Relaxed structures: PtSi3 on amorphous HfO2

The learned potential PET-MAD made the oxide and the electrode by melting and quenching. DFT then relaxed the atoms toward forces of 0.1 eV/Å.

A periodic stack of oxide and electrode (Hf42O84Pt21Si64), relaxed in r2SCAN:
211
Lattice="10.5 0 0 0 10.5 0 0 0 27.671" pbc="T T T"
Hf 4.143 5.735 0.145
Hf 5.707 0.176 0.24
O 9.172 2.993 0.167
O 7.346 9.21 0.674
Hf 7.135 7.048 0.846
O 1.535 2.242 0.936
O 0.329 7.772 1.114
O 3.046 7.105 1.202
O 3.64 4.377 1.649
O 0.757 4.686 1.623
O 5.667 5.859 1.571
O 4.822 9.506 1.557
O 2.161 10.045 1.646
O 9.182 0.572 1.826
O 6.455 1.077 2.013
O 8.716 6.347 2.098
Hf 0.22 9.571 2.092
Hf 2.132 3.398 2.547
Hf 0.165 6.347 2.518
Hf 3.393 8.614 2.519
O 6.784 7.826 2.733
Hf 7.37 9.711 2.669
O 9.145 8.692 3.174
Hf 4.648 5.241 3.268
Hf 5.197 1.535 3.504
O 3.196 1.866 3.476
O 5.599 3.477 3.544
O 1.346 7.911 3.48
Hf 9.343 1.619 3.664
O 0.396 0.187 3.844
O 0.58 2.827 3.799
O 4.349 7.249 3.795
O 2.635 4.795 3.98
O 5.751 10.091 3.974
Hf 8.128 7.028 4.062
O 8.233 3.155 4.171
O 9.786 5.793 4.311
O 2.939 9.824 4.4
O 6.611 5.763 4.457
O 8.237 0.219 4.669
Hf 1.834 1.173 4.901
O 5.923 1.727 5.413
O 7.034 8.198 5.396
Hf 1.831 8.495 5.397
Hf 6.502 3.817 5.498
Hf 9.771 4.026 5.453
O 4.68 4.995 5.487
Hf 5.244 7.117 5.645
O 10.077 1.842 5.751
Hf 6.484 10.25 5.83
O 3 6.992 6.032
O 10.285 8.342 5.993
Hf 2.663 4.934 6.133
O 2.446 2.595 6.31
O 0.747 4.893 6.351
O 1.367 10.326 6.356
O 8.159 4.356 6.452
Hf 9.8 10.47 6.473
O 4.912 9.052 6.586
O 7.926 10.114 7.298
Si 10.288 7.727 7.611
Si 2.351 2.542 8.041
Si 5.98 6.077 8.101
Si 5.326 3.708 8.251
Si 4.862 9.142 8.294
Si 8.239 6.855 8.376
Pt 3.141 4.649 8.826
Si 0.182 1.606 8.892
Si 1.542 6.617 8.941
Si 7.105 10.041 8.879
Pt 2.703 8.777 9.104
Si 10.316 9.627 9.077
Si 3.314 0.716 9.168
Pt 6.402 1.831 9.259
Si 4.029 6.84 9.383
Si 8.616 2.683 9.493
Si 8.869 5.028 9.598
Pt 8.447 8.552 10.151
Si 6.656 5.641 10.421
Pt 1.299 0.114 10.619
Pt 10.447 6.317 10.765
Si 4.849 0.993 10.938
Si 6.084 3.35 11.091
Si 2.803 4.178 11.2
Pt 10.132 2.125 11.361
Si 10.351 8.866 11.618
Si 2.697 8.952 11.646
Si 4.512 7.142 11.664
Si 0.538 4.325 11.985
Si 8.279 3.459 12.09
Si 7.512 9.546 12.166
Si 2.013 1.763 12.32
Si 8.681 5.785 12.294
Pt 6.772 7.185 12.267
Pt 5.06 9.501 12.322
Pt 4.237 2.698 12.527
Si 2.917 5.905 12.885
Si 8.616 1.029 13.047
Pt 1.171 7.572 13.116
Si 5.32 0.856 13.775
Pt 7.042 2.641 13.915
Pt 9.279 9.276 13.946
Pt 0.367 1.362 14.023
Si 9.516 6.911 14.2
Si 3.625 9.513 14.339
Si 0.518 3.821 14.358
Si 1.234 9.682 14.447
Si 6.324 6.517 14.491
Pt 3.044 4.261 14.737
Si 5.539 4.252 14.712
Si 1.433 6.099 15.05
Si 4.371 7.458 15.401
Pt 7.054 0.271 15.48
Si 4.422 0.906 15.972
Si 8.179 3.303 15.95
Pt 9.749 5.312 15.951
Si 0.411 1.903 16.309
Si 8.802 9.442 16.426
Si 2.733 2.584 16.507
Si 4.281 5.264 16.508
Si 7.523 6.127 16.562
Si 6.164 8.917 16.621
Si 0.752 9.056 16.753
Si 2.363 7.276 16.854
Pt 3.791 9.281 16.985
Pt 6.286 4.123 17.316
Pt 8.82 1.339 17.419
Si 6.323 1.618 17.432
Si 1.943 0.402 17.585
Si 0.39 4.612 18.002
Pt 7.653 8.052 18.219
Si 9.599 6.528 18.348
Si 2.287 5.895 18.747
Si 4.312 4.63 18.83
Si 3.182 2.423 18.865
Si 9.698 2.877 19.018
Si 0.279 8.512 19.006
Si 4.872 0.658 19.147
Si 8.905 10.014 19.095
Si 3.98 8.914 19.332
Si 1.102 1.421 19.594
Si 7.436 3.83 19.553
Si 7.774 6.138 19.863
Si 5.856 7.734 20.154
Si 2.11 7.721 20.301
O 5.692 1.196 20.6
O 8.781 0.043 20.771
Hf 4.992 3.196 20.957
O 6.576 8.863 21.234
O 0.717 4.92 21.333
O 8.207 6.566 21.5
O 3.51 4.54 21.625
O 5.45 6.811 21.571
Hf 1.824 3.303 21.718
Hf 6.973 0.25 21.791
Hf 0.113 0.115 21.876
O 3.548 2.055 22.104
O 0.247 2.094 22.293
Hf 9.944 5.881 22.385
O 2.026 10.158 22.382
O 5.92 4.168 22.528
O 10.363 8.56 22.605
Hf 6.977 7.655 22.907
O 7.774 1.607 23.017
Hf 4.479 5.639 22.989
O 9.216 4.177 23.117
Hf 1.868 8.239 23.192
O 5.541 0.374 23.31
Hf 3.571 0.533 23.431
O 2.753 6.457 23.5
O 7.659 9.489 23.538
Hf 7.418 3.486 23.612
O 1.615 3.547 23.773
O 10.207 0.348 23.9
O 3.606 9.022 23.985
O 0.385 6.236 24.111
O 8.529 7.071 24.068
O 5.54 7.128 24.191
Hf 10.404 2.405 24.303
O 3.99 4.484 24.629
Hf 9.556 8.961 24.589
Hf 7.032 0.655 24.919
O 6.006 2.515 25.012
Hf 1.965 5.19 25.014
O 1.071 8.689 25.012
O 7.556 4.763 25.137
O 3.09 1.345 25.18
O 8.523 2.333 25.258
O 10.404 4.123 25.556
Hf 9.287 5.943 25.677
Hf 4.458 8.252 25.69
Hf 4.215 2.938 25.944
O 8.602 10.24 25.867
O 5.672 9.921 25.966
O 3.051 6.741 26.171
O 0.542 1.733 26.311
O 9.644 7.809 26.313
O 2.592 4.024 26.719
Hf 7.395 3.613 26.786
O 0.738 5.891 26.795
O 2.927 9.282 26.796
Hf 1.242 7.899 26.96
O 7.154 1.436 27.116
O 5.529 7.176 27.095
O 5.443 4.053 27.164
Hf 9.269 0.968 27.329
Hf 2.175 0.611 27.362
O 8.107 5.547 27.361
Hf 0.581 3.72 27.463
O 4.114 1.415 27.566
O 0.305 10.067 27.651

A periodic stack of oxide and electrode (Hf42O84Pt21Si64), relaxed in r2SCAN:
211
Lattice="10.5 0 0 0 10.5 0 0 0 27.5321" pbc="T T T"
Hf 2.5 10.197 0.004
O 0.522 0.675 0.079
O 6.609 8.869 0.081
O 4.496 0.142 0.184
O 1.014 5.31 0.437
O 9.176 8.335 0.395
Hf 7.726 0.025 0.49
Hf 2.529 6.794 0.717
O 7.152 1.91 0.957
O 3.505 8.533 1.13
O 4.546 2.867 1.308
O 4.278 6.058 1.375
O 6.886 6.822 1.466
O 2.535 0.929 1.623
O 9.513 3.017 1.709
Hf 5.42 8.133 1.779
O 6.577 4.243 1.864
O 8.992 0.232 2.046
Hf 4.518 0.989 2.018
Hf 0.464 1.284 2.063
Hf 0.107 4.694 2.104
O 9.248 6.203 2.246
O 6.198 10.028 2.188
O 1.326 6.931 2.317
Hf 10.027 8.148 2.319
O 0.891 9.701 2.441
O 1.329 3.089 2.525
Hf 4.551 4.388 2.679
Hf 7.787 2.831 2.808
O 8.268 8.422 3.207
O 2.763 5.034 3.251
Hf 7.511 6.298 3.44
O 6.148 1.661 3.542
O 5.738 7.673 3.703
O 3.793 10.473 3.733
Hf 7.635 10.295 3.828
O 8.326 4.406 3.938
O 3.78 2.668 3.988
O 1.073 1.189 4.137
O 0.425 4.993 4.112
O 8.685 1.544 4.204
Hf 1.855 9.724 4.244
O 5.652 4.955 4.26
O 0.431 8.015 4.292
Hf 1.823 3.277 4.502
Hf 1.867 6.408 4.458
O 3.046 8.047 4.697
Hf 4.812 1.188 5.095
O 8.667 6.726 5.081
O 6.137 10.088 5.152
O 8.798 9.845 5.441
O 10.393 3.075 5.481
Hf 4.9 8.45 5.456
O 2.83 4.853 5.695
Hf 9.42 4.857 5.696
Hf 10.018 1.065 5.768
O 0.755 9.893 5.899
Hf 4.791 4.807 6.123
Hf 9.803 8.248 6.054
O 0.575 6.37 6.266
O 5.059 6.708 6.25
O 3.806 10.177 6.276
O 4.972 2.65 6.498
O 7.608 4.66 6.564
Si 1.632 2.229 7.495
Si 7.917 1.372 7.797
Si 7.237 5.486 7.938
Si 0.705 6.267 7.988
Si 3.885 9.926 7.967
Si 5.203 2.456 8.204
Si 0.031 3.878 8.34
Pt 8.204 7.587 8.334
Si 5.991 8.49 8.377
Pt 0.208 8.604 8.622
Si 2.517 8.216 8.71
Si 0.816 0.432 8.838
Pt 5.957 0.317 8.919
Pt 2.874 5.82 8.926
Pt 5.37 4.643 8.951
Pt 3.133 1.317 9.124
Si 8.324 9.942 9.121
Si 8.658 2.821 9.431
Si 8.97 5.534 9.836
Si 5.046 6.876 9.797
Si 3.484 3.558 9.93
Si 1.216 4.561 10.242
Si 10.113 1.347 10.677
Si 8.539 7.926 10.763
Si 2.58 7.379 10.912
Pt 7.381 4.127 11.004
Pt 0.207 6.818 11.029
Si 6.152 0.076 11.321
Si 2.357 1.049 11.473
Si 6.888 6.462 11.498
Pt 8.594 10.199 11.66
Pt 0.804 2.989 12.083
Si 3.774 3.038 12.18
Si 0.209 8.941 12.239
Si 6.111 2.322 12.272
Pt 4.489 7.037 12.272
Si 5.508 4.734 12.562
Si 8.976 3.659 12.69
Si 4.504 9.498 12.783
Si 0.245 5.304 12.851
Pt 2.082 9.975 13.248
Si 8.783 1.422 13.337
Si 7.668 6.803 13.731
Si 8.731 8.857 13.703
Si 2.309 3.81 13.893
Si 0.792 1.418 14.004
Si 3.431 5.976 14.188
Si 5.588 7.545 14.509
Pt 6.584 1.837 14.624
Si 6.496 4.284 14.639
Si 0.591 8.383 14.729
Pt 8.915 5.044 14.807
Pt 1.18 5.985 14.912
Pt 5.182 9.876 15.073
Si 2.885 9.505 15.474
Si 4.411 1.701 15.608
Si 8.771 0.971 15.675
Pt 2.038 2.457 15.806
Si 5.026 5.596 15.884
Pt 9.114 9.098 16.048
Si 8.193 3.184 16.171
Si 0.206 3.969 16.244
Si 6.697 8.487 16.569
Si 8.697 6.72 16.752
Pt 6.957 0.322 17.148
Si 1.818 6.597 17.136
Si 2.029 0.479 17.19
Si 3.036 8.55 17.686
Si 5.336 2.058 17.816
Si 3.251 3.323 17.791
Si 10.487 10.053 17.829
Si 6.764 3.966 17.891
Pt 6.391 6.338 17.873
Si 3.988 5.582 18.045
Si 10.398 6.472 18.631
Pt 5.238 8.955 18.585
Si 10.418 4.107 18.689
Si 8.707 0.748 18.785
Si 3.917 0.383 18.897
Si 8.366 3.078 19.235
Si 1.181 8.553 19.187
Si 8.135 7.035 19.426
Si 1.724 2.788 19.573
Si 7.436 9.37 19.601
Si 1.761 0.403 19.841
O 7.753 3.088 20.777
O 1.972 3.132 21.214
O 3.768 7.279 21.161
Hf 5.072 8.713 21.243
O 7.14 9.836 21.263
O 1.613 0.309 21.559
Hf 8.11 1.255 21.585
O 4.635 2.523 21.639
O 9.752 5.083 21.657
O 5.532 4.92 21.805
Hf 7.499 5.519 21.846
O 9.958 1.772 22.072
O 6.489 7.47 22.154
Hf 3.673 5.733 22.286
O 9.609 8.366 22.256
O 4.182 10.095 22.256
Hf 3.316 1.36 22.378
Hf 0.409 3.525 22.471
O 1.694 5.441 22.585
Hf 0.273 9.942 22.786
Hf 10.496 6.567 22.873
O 6.815 1.572 23.047
O 7.801 3.873 23.034
O 1.507 8.307 23.021
Hf 5.67 3.292 23.162
Hf 7.784 8.477 23.335
O 8.458 6.448 23.441
O 8.789 10.418 23.388
O 1.651 2.258 23.75
O 3.915 6.929 23.931
O 3.884 4.334 23.96
O 4.345 1.783 24.115
O 10.284 4.703 24.178
O 6.287 5.244 24.255
O 6.445 9.652 24.346
Hf 7.627 1.07 24.844
Hf 2.39 7.911 24.783
O 0.61 10.11 24.806
Hf 8.14 4.443 24.901
O 0.398 7.182 24.974
O 9.22 2.457 25.077
Hf 3.092 2.834 25.262
O 6.788 2.937 25.442
O 8.339 8.087 25.408
Hf 4.817 5.645 25.456
O 3.437 9.3 25.683
Hf 0.386 1.519 25.761
Hf 0.586 5.321 25.996
Hf 5.394 9.478 26.025
O 2.467 1.165 26.128
O 1.21 3.405 26.067
O 2.642 6.227 26.123
O 5.617 7.386 26.116
Hf 10.029 8.838 26.166
O 8.976 0.136 26.305
O 6.491 0.655 26.423
O 4.354 3.882 26.477
O 9.14 5.599 26.453
O 6.673 5.143 26.746
Hf 7.531 6.979 27.074
O 1.375 8.407 27.091
Hf 6.08 3.355 27.495

A periodic stack of oxide and electrode (Hf42O84Pt21Si64), relaxed in r2SCAN:
211
Lattice="10.5 0 0 0 10.5 0 0 0 27.3643" pbc="T T T"
Hf 1.143 4.437 0.297
O 10.305 2.97 0.562
O 8.085 2.129 0.789
O 9.893 5.578 0.824
Hf 6.002 9.246 0.767
Hf 0.295 7.637 0.985
Hf 10.066 0.922 1.183
O 4.496 2.47 1.242
O 7.238 5.255 1.209
O 1.961 6.192 1.18
O 4.136 10.289 1.28
O 7.442 7.784 1.392
O 9.762 9.415 1.409
O 4.546 6.035 1.466
O 1.978 8.952 1.573
Hf 8.708 3.922 1.679
Hf 6.227 1.524 1.852
O 2.261 3.819 1.882
O 1.187 1.275 2.343
O 7.082 10.235 2.281
O 5.188 8.338 2.454
Hf 6.278 6.593 2.633
Hf 3.033 2.209 2.937
Hf 3.054 5.521 2.922
O 10.155 7.409 2.935
O 7.234 2.831 2.963
Hf 3.472 9.279 2.961
O 9.304 0.779 3.205
Hf 8.735 9.149 3.158
O 9.697 3.629 3.332
O 4.923 1.148 3.484
O 2.59 7.56 3.626
O 4.088 3.83 3.668
O 7.037 5.186 3.899
O 2.67 0.25 4.121
O 1.39 5.412 4.141
O 4.684 6.263 4.093
O 7.647 7.659 4.061
Hf 0.637 0.787 4.281
O 1.775 2.651 4.532
O 10.459 9.334 4.546
Hf 0.856 7.417 4.606
Hf 8.137 2.33 4.699
Hf 5.487 4.433 4.974
Hf 0.237 3.98 5.078
O 7.281 0.262 5.173
O 4.653 9.123 5.167
Hf 5.143 0.611 5.376
O 10.003 1.953 5.463
O 6.186 2.602 5.484
Hf 8.016 6.203 5.487
O 8.634 4.131 5.61
O 10.221 6.132 5.931
Hf 4.37 7.302 5.972
O 3.912 4.919 6.206
O 6.154 6.159 6.155
O 2.234 7.76 6.22
O 3.856 1.631 6.661
Si 7.431 10.262 6.823
O 1.215 3.902 6.949
Hf 3.153 3.499 7.213
Si 8.533 8.289 7.25
Si 9.996 6.282 7.701
Si 2.139 8.277 7.845
Si 3.978 1.014 8.349
Si 8.162 1.311 8.321
Si 0.884 4.602 8.529
Si 7.933 5.29 8.462
Si 5.594 9.825 8.453
Si 10.496 1.319 8.569
Pt 4.282 7.714 8.646
Si 6.913 3.238 8.703
Pt 0.005 8.279 8.828
Pt 1.939 0.001 8.904
Si 3.187 5.494 9.234
Si 6.339 6.643 9.354
Si 8.058 8.338 9.518
Pt 4.486 3.085 9.565
Pt 0.312 3.059 10.16
Si 9.677 10.261 10.182
Pt 7.227 10.474 10.162
Si 2.497 1.988 10.37
Si 8.524 3.739 10.494
Pt 8.547 6.236 10.725
Si 3.292 9.24 10.742
Si 6.305 2.051 10.846
Si 0.796 7.177 10.866
Si 5.183 5.349 11.004
Pt 3.202 6.815 11.282
Si 10.498 5.061 11.551
Si 6.979 9.243 12.226
Pt 2.401 0.39 12.26
Si 5.295 7.558 12.326
Si 0.746 2.201 12.382
Si 10.365 10.101 12.394
Pt 5.096 3.451 12.513
Si 7.742 3.036 12.63
Si 2.98 4.665 12.81
Si 7.338 6.38 12.794
Pt 9.008 8.013 13.071
Pt 1.512 8.294 13.13
Si 4.282 1.353 13.434
Si 9.151 1.366 13.587
Pt 0.761 4.245 13.669
Si 3.066 6.644 13.952
Si 6.137 10.435 14.065
Si 0.174 6.674 14.203
Pt 7.147 4.582 14.34
Si 2.558 9.978 14.582
Si 5.095 7.692 14.667
Si 4.738 3.844 14.939
Si 9.366 4.725 15.166
Si 8.858 8.987 15.221
Pt 7.899 0.644 15.548
Pt 10.052 2.412 15.687
Si 1.771 3.286 15.668
Pt 3.641 1.821 15.795
Pt 4.58 9.643 15.775
Si 6.408 6.192 15.878
Si 7.555 2.959 16.035
Pt 0.686 8.655 15.994
Si 1.153 0.652 16.194
Pt 3.969 5.946 16.178
Si 5.805 1.123 16.625
Si 10.395 6.335 16.704
Si 1.868 5.184 16.98
Si 7.512 7.941 16.987
Si 3.178 8.036 17.072
Si 8.69 0.526 17.952
Si 5.428 8.878 17.958
Si 9.881 8.867 17.99
Si 10.118 2.474 18.135
Si 5.476 5.333 18.127
Si 7.057 3.562 18.228
Si 3.646 1.909 18.254
Si 1.504 1.063 18.516
Pt 8.884 6.732 18.479
Si 9.018 4.378 19.191
Si 5.122 0.227 19.342
Si 3.935 4.038 19.337
Si 2.09 5.532 19.3
Si 6.553 7.136 19.305
Si 7.046 1.503 19.358
Si 2.785 7.775 19.437
Si 1.08 9.438 19.483
O 0.901 5.392 20.53
O 3.793 7.7 20.82
O 4.452 3.64 20.941
O 7.532 1.919 20.966
O 0.408 9.408 21.003
Hf 3.766 1.636 21.094
O 1.869 2.234 21.352
O 6.484 5.396 21.382
Hf 0.57 7.233 21.526
O 9.187 7.497 21.587
Hf 7.836 3.895 21.661
Hf 4.498 5.702 21.765
Hf 1.1 3.873 21.937
O 6.741 9.445 21.925
Hf 4.706 9.265 21.961
Hf 7.367 7.283 22.13
O 2.91 10.478 22.204
O 5.085 1.047 22.547
O 9.675 3.801 22.456
O 2.672 5.114 22.52
Hf 7.357 0.771 22.708
O 9.32 0.399 22.825
O 5.273 7.35 22.822
O 1.756 8.229 22.797
Hf 0.684 10.128 22.877
O 7.971 5.413 23.307
O 7.159 2.848 23.414
O 0.317 6.251 23.361
O 4.91 4.921 23.656
O 1.123 3.63 23.983
O 4.799 9.518 24.03
O 1.427 1.074 24.095
O 7.484 8.008 24.08
Hf 3.52 0.631 24.181
Hf 9.831 4.759 24.364
O 10.374 8.957 24.376
O 3.739 2.71 24.511
Hf 2.888 4.564 24.547
Hf 6.594 4.523 24.621
O 7.341 0.302 24.717
Hf 1.468 7.591 24.734
Hf 5.503 7.868 24.917
O 3.389 6.739 24.965
O 2.438 9.46 25.032
O 9.327 2.809 25.256
Hf 8.64 9.216 25.326
Hf 0.523 1.819 25.665
O 1.05 5.467 25.731
O 8.395 5.098 25.778
O 6.055 6.129 25.923
Hf 7.661 1.715 26.111
O 6.124 3.115 26.054
O 3.8 0.778 26.197
O 9.299 0.448 26.428
O 6.955 8.517 26.404
O 1.971 2.952 26.457
O 3.639 4.686 26.543
Hf 4.178 2.679 26.66
O 9.456 7.77 26.655
O 1.744 7.866 26.774
O 4.474 8.353 26.839
Hf 7.827 6.535 27.07
Hf 2.698 9.767 27.12
O 1.126 0.527 27.17
Hf 3.517 6.576 27.178
O 6.32 0.623 27.293

A periodic stack of oxide and electrode (Hf42O84Pt21Si64), relaxed in r2SCAN:
211
Lattice="10.5 0 0 0 10.5 0 0 0 27.593" pbc="T T T"
Hf 5.814 4.886 0.047
O 9.239 8.78 0.063
O 4.938 0.919 0.156
Hf 3.404 7.671 0.403
Hf 3.454 2.606 0.602
Hf 7.543 7.699 0.692
O 7.394 0.211 0.911
O 1.613 1.614 0.865
O 4.455 6.046 1.027
O 9.297 6.511 1.09
O 3.148 9.585 1.136
O 9.302 3.44 1.197
O 1.708 6.763 1.321
O 5.57 8.325 1.463
Hf 7.305 2.336 1.556
O 5.382 3.367 1.592
O 6.965 5.879 1.724
O 0.717 9.852 1.778
Hf 5.151 10.337 1.833
Hf 9.254 10.076 1.968
O 2.827 4.02 2.129
O 3.7 1.523 2.369
Hf 8.864 5.04 2.397
O 8.013 8.467 2.539
O 8.851 1.383 2.658
Hf 2.14 0.309 2.948
Hf 5.438 6.569 2.957
O 6.222 1.075 3.073
O 7.575 3.595 3.104
Hf 2.055 5.709 3.109
O 3.535 7.163 3.281
O 0.101 5.311 3.401
Hf 4.225 3.34 3.541
O 4.128 9.919 3.64
O 5.58 4.854 4.04
O 9.418 9.819 4.015
O 1.17 1.604 4.067
O 8.275 6.02 4.232
O 5.942 7.759 4.426
Hf 7.863 8.344 4.531
O 1.719 9.46 4.47
Hf 8.262 1.25 4.572
O 3.057 4.65 4.619
O 3.966 2.046 4.976
O 1.603 6.736 4.975
Hf 3.371 8.405 5.023
Hf 5.239 0.574 5.112
O 9.112 3.133 5.066
Hf 7.264 4.2 5.163
O 7.128 10.102 5.182
O 6.668 2.258 5.368
Hf 10.11 5.966 5.429
Hf 0.43 2.453 5.713
O 9.525 7.922 5.695
Hf 0.159 9.605 5.76
O 0.808 4.369 5.868
O 9.648 0.811 6.003
O 4.303 9.72 6.162
Hf 2.487 5.363 6.481
O 3.819 6.982 6.496
O 8.482 5.284 6.628
Si 5.561 4.474 7.424
O 0.669 6.319 7.356
Si 1.742 1.128 7.751
Si 3.179 3.043 7.847
Si 4.893 6.804 7.811
Si 1.993 9.274 7.788
Si 6.55 8.528 7.995
Si 7.774 5.424 8.152
Si 10.047 2.65 8.419
Si 6.414 0.402 8.494
Si 10.043 9.278 8.689
Pt 5.354 2.524 8.882
Si 0.037 6.545 8.888
Si 7.725 3.123 8.989
Pt 8.329 7.529 9.229
Si 3.735 8.688 9.321
Si 8.56 0.721 9.682
Si 2.367 4.337 9.773
Pt 0.544 0.9 9.864
Si 0.052 4.454 9.869
Pt 3.776 6.279 9.875
Pt 1.351 8.216 9.937
Si 3.067 1.723 10.086
Pt 4.808 10.499 10.35
Si 4.841 4.12 10.708
Si 6.759 8.891 10.682
Si 5.623 6.921 11.287
Si 7.63 2.834 11.351
Si 8.537 6.628 11.63
Si 0.754 9.864 11.779
Pt 7.345 0.491 11.87
Pt 9.445 4.313 11.932
Si 0.453 2.299 12.025
Pt 2.821 3.216 11.972
Si 2.947 7.217 11.96
Si 3.212 9.553 11.963
Pt 6.65 4.902 12.176
Pt 0.535 6.901 12.401
Si 9.174 9.843 12.824
Pt 4.097 0.834 13.247
Si 0.807 4.655 13.331
Si 4.716 3.914 13.361
Si 5.175 6.68 13.546
Si 8.315 7.875 13.646
Pt 2.986 5.64 13.893
Si 6.124 10.351 13.882
Pt 0.15 0.856 14.042
Si 8.256 1.449 14.113
Si 2.225 2.129 14.08
Si 7.415 3.71 14.196
Si 1.521 7.798 14.413
Si 2.387 10.099 14.479
Pt 6.241 8.224 14.936
Pt 5.354 2.818 15.414
Si 9.853 7.686 15.382
Si 0.156 3.861 15.583
Pt 2.475 3.564 15.992
Pt 7.01 0.462 16.086
Si 2.946 6.438 16.162
Si 0.494 10.303 16.244
Pt 7.089 5 16.296
Si 9.401 5.629 16.469
Si 4.374 8.323 16.535
Pt 9.699 1.856 16.589
Si 8.84 9.48 16.711
Si 4.623 1.029 16.766
Si 4.548 4.613 16.82
Pt 2.781 10.111 16.895
Si 6.814 7.293 17.036
Si 7.442 2.67 17.103
Si 1.618 1.792 17.318
Si 1.67 6.671 18.199
Si 2.433 4.466 18.339
Si 6.5 0.742 18.545
Si 6.372 5.435 18.637
Si 8.419 8.17 18.579
Si 9.892 6.356 18.708
Si 9.684 2.634 18.832
Si 3.01 8.608 18.804
Si 5.188 7.708 18.881
Si 4.475 1.774 19.023
Si 4.526 4.163 19.368
Si 8.453 4.59 19.534
Si 1.428 2.676 19.566
Si 6.714 9.23 19.812
O 9.186 1.442 19.968
Si 2.927 0.36 20.134
O 0.231 8.905 20.649
Hf 0.225 0.273 21.002
O 8.116 4.18 21.169
O 1.765 5.695 21.462
O 6.475 9.347 21.511
O 6.113 2.026 21.633
Hf 8.045 2.125 21.635
Hf 0.249 7.088 21.6
O 3.666 0.458 21.735
O 3.893 7.873 21.663
Hf 3.942 5.917 21.944
O 8.664 7.489 21.889
O 3.457 3.919 22.08
O 8.866 0.175 22.162
O 5.899 5.809 22.318
O 10.222 2.544 22.426
Hf 1.343 3.868 22.387
Hf 4.584 9.381 22.604
Hf 4.486 2.329 22.735
Hf 7.838 5.742 22.68
O 9.991 5.363 22.788
O 0.853 0.222 22.908
Hf 7.883 8.995 23.056
O 0.912 7.846 23.191
O 2.45 2.341 23.572
O 7.944 2.042 23.652
O 3.36 6.177 23.897
Hf 9.843 1.194 23.992
O 3.081 9.089 24.03
O 4.524 0.701 24.11
O 7.656 7.224 24.137
O 5.976 9.054 24.082
O 5.294 3.325 24.242
Hf 2.362 0.499 24.275
O 1.394 4.513 24.333
O 7.98 4.649 24.428
O 8.807 9.979 24.65
Hf 2.031 7.487 24.758
Hf 10.009 4.933 24.905
Hf 6.994 2.979 25.177
O 0.033 6.834 25.381
Hf 6.071 7.31 25.412
O 0.704 0.573 25.48
O 9.712 2.782 25.48
Hf 3.243 4.577 25.49
O 6.778 1.01 25.811
O 5.079 5.627 25.789
Hf 5.027 10.365 25.956
O 3.044 0.381 26.237
O 4.392 8.333 26.29
O 2.501 6.173 26.44
O 6.797 8.916 26.617
Hf 8.267 10.332 26.59
O 2.062 3.361 26.766
O 4.506 3.538 26.756
O 7.144 6.361 26.838
O 1.607 8.441 26.755
O 10.437 4.865 26.919
O 7.186 3.359 27.217
Hf 0.119 2.846 27.367
Hf 0.317 6.8 27.419
Hf 1.37 10.371 27.386
O 9.801 0.824 27.587
